Crystal record: Sc16SeS (P-62m)

This crystal was derived from Sc8Se (P-62m; itself a constructed crystal) by replacing 50% of the Se by S in an ordered pattern.

How was it computed?
VASP relaxed the cell in r2SCAN, with PBE PAW potentials (S, Sc_sv, Se), a 450 eV cutoff, Gaussian smearing of 0.1 eV. That geometry also served for BEEF-vdW (VASP). A copy was also relaxed with PBEsol (VASP) and the machine-learned potential PET-MAD-S 1.6.

Computing times, on virtual CPUs of a shared Intel Xeon server
Method | k-points | One run
r2SCAN (VASP) | 5×5×5 | 3.9 min on 8 CPUs
PBEsol (VASP) | 5×5×5 | 2.6 min on 4 CPUs
BEEF-vdW (VASP) | 5×5×5 | 8.9 min on 2 CPUs
PET-MAD-S 1.6 | n/a | under 1 s on 1 CPU
One run is the wall time to compute the 18-atom cell from scratch, at fixed geometry with those k-points, plus any analysis of its bands, orbitals and charges, which differs between methods.

The formation energy's elemental references include the S8 molecule. BEEF-vdW is a GGA with nonlocal correlation for dispersion forces, fitted with surface chemistry in mind. The density of states is a broadened average over interpolated bands, and can be 20% or more from the value at the Fermi level itself. The k-mesh alone can make changes of about 3% in the density of states, so its trend here is hardly resolved.

Where are the atoms?
The crystal is hexagonal, P-62m (No. 189), with a = 8.274 Å, c = 7.019 Å. Its sites are Sc 4h (1/3, 2/3, 0.250), 6i (0, 0.2565, 0.245), 3f (0, 0.6018, 0), 3g (0, 0.6028, 1/2); S 1a (0, 0, 0); Se 1b (0, 0, 1/2).

What is known of its stability?
At 0 K, PET-MAD-S 1.6 finds no imaginary vibration in a supercell of 36 atoms.

What does the calculation predict?
Property | r2SCAN | PBEsol | PET-MAD-S 1.6 | BEEF-vdW
Formation energy (eV/atom) | −0.444 | −0.404 | −0.450 | n/a
Volume per atom (Å³) | 23.12 | 22.06 | 22.93 | n/a
Bulk modulus (GPa) | n/a | n/a | 61 | n/a
Density of states within 0.4 eV of E_F (states/eV per atom) | 1.04 | 1.21 | n/a | 1.21

It has no band gap in r2SCAN, and the states at the Fermi level are mainly Sc d. r2SCAN in the program GPAW has no result, as it didn't converge within the allowed steps.